Relaxed structures: P63/mmc Zn(0001) on Fm-3m HgPo(100)

10 cells of Zn(0001) on 3 of HgPo(100), with [1-100] along [011]; the film is strained by +0.5% and −3.3% in the plane and +3.4% along its normal. The learned potential PET-MAD placed the film on the substrate, for up to three pairs of terminations. DFT then relaxed up to 6 Å on each side of the interface, with the rest of the substrate held and the rest of the film rigid, and the same atoms of each slab alone.

The interface (Hg12Po12Zn50), relaxed in r2SCAN+rVV10:
74
Lattice="4.3998 0 0 0 13.1995 0 0 0 35.84" pbc="T T F"
Hg 2.195 2.192 6.926
Po 4.393 4.396 6.873
Hg 2.195 6.592 6.926
Po 4.393 8.796 6.873
Hg 2.195 10.992 6.926
Po 4.393 13.196 6.873
Hg 0.018 0.001 10.047
Hg 0.018 4.401 10.047
Hg 0.018 8.801 10.047
Po 2.216 2.201 10.105
Po 2.216 6.601 10.105
Po 2.216 11 10.105
Hg 2.2 2.191 13.133
Hg 2.183 6.593 13.124
Hg 2.183 10.99 13.125
Po 0.01 4.392 13.17
Po 4.354 8.792 13.152
Po 0.008 13.192 13.173
Hg 4.379 4.396 16.2
Hg 4.226 8.776 16.186
Hg 4.36 13.163 16.205
Po 2.313 2.176 16.335
Po 2.052 6.588 16.324
Po 2.015 10.971 16.324
Zn 3.198 3.445 19.049
Zn 3.196 0.806 19.089
Zn 3.19 6.064 19.069
Zn 0.983 7.408 19.133
Zn 0.981 10.04 19.135
Zn 3.187 11.38 19.076
Zn 0.989 2.124 19.297
Zn 3.199 8.722 19.329
Zn 0.978 12.683 19.341
Zn 0.98 4.762 19.355
Zn 1.721 0.805 21.736
Zn 1.722 3.439 21.737
Zn 1.716 6.096 21.664
Zn 1.694 8.723 21.689
Zn 1.715 11.35 21.662
Zn 3.915 2.124 21.776
Zn 3.909 7.394 21.843
Zn 3.907 4.767 21.89
Zn 3.908 10.05 21.851
Zn 3.908 12.677 21.889
Zn 3.187 0.802 24.21
Zn 0.987 2.122 24.21
Zn 3.187 3.442 24.21
Zn 0.987 4.761 24.21
Zn 3.187 6.082 24.21
Zn 0.987 7.401 24.21
Zn 3.187 8.721 24.21
Zn 0.987 10.041 24.21
Zn 3.187 11.361 24.21
Zn 0.987 12.681 24.21
Zn 1.707 0.797 26.574
Zn 3.907 2.117 26.574
Zn 1.707 3.437 26.574
Zn 3.907 4.757 26.574
Zn 1.707 6.077 26.574
Zn 3.907 7.397 26.574
Zn 1.707 8.717 26.574
Zn 3.907 10.037 26.574
Zn 1.707 11.357 26.574
Zn 3.907 12.677 26.574
Zn 3.201 0.798 29.014
Zn 1.001 2.118 29.014
Zn 3.201 3.438 29.014
Zn 1.001 4.758 29.014
Zn 3.201 6.078 29.014
Zn 1.001 7.398 29.014
Zn 3.201 8.718 29.014
Zn 1.001 10.038 29.014
Zn 3.201 11.358 29.014
Zn 1.001 12.678 29.014

The strained slab of P63/mmc Zn(0001) alone (Zn50), relaxed in r2SCAN+rVV10:
50
Lattice="4.3998 0 0 0 13.1995 0 0 0 23.04" pbc="T T F"
Zn 3.147 0.795 6.729
Zn 0.947 2.115 6.727
Zn 3.149 3.434 6.73
Zn 0.95 4.754 6.726
Zn 3.149 6.075 6.743
Zn 0.949 7.396 6.73
Zn 3.149 8.715 6.725
Zn 0.949 10.035 6.733
Zn 3.148 11.356 6.724
Zn 0.948 12.674 6.722
Zn 1.661 0.792 9.159
Zn 3.86 2.112 9.159
Zn 1.659 3.431 9.165
Zn 3.86 4.751 9.157
Zn 1.66 6.072 9.161
Zn 3.86 7.392 9.166
Zn 1.66 8.713 9.157
Zn 3.859 10.033 9.158
Zn 1.661 11.353 9.162
Zn 3.861 12.673 9.16
Zn 3.136 0.796 11.514
Zn 0.936 2.116 11.514
Zn 3.136 3.436 11.514
Zn 0.936 4.755 11.514
Zn 3.136 6.075 11.514
Zn 0.936 7.395 11.514
Zn 3.136 8.715 11.514
Zn 0.936 10.035 11.514
Zn 3.136 11.355 11.514
Zn 0.936 12.675 11.514
Zn 1.656 0.791 13.877
Zn 3.856 2.111 13.877
Zn 1.656 3.431 13.877
Zn 3.856 4.751 13.877
Zn 1.656 6.071 13.877
Zn 3.856 7.391 13.877
Zn 1.656 8.711 13.877
Zn 3.856 10.031 13.877
Zn 1.656 11.351 13.877
Zn 3.856 12.671 13.877
Zn 3.15 0.792 16.317
Zn 0.95 2.112 16.317
Zn 3.15 3.432 16.317
Zn 0.95 4.752 16.317
Zn 3.15 6.072 16.317
Zn 0.95 7.392 16.317
Zn 3.15 8.712 16.317
Zn 0.95 10.032 16.317
Zn 3.15 11.352 16.317
Zn 0.95 12.672 16.317
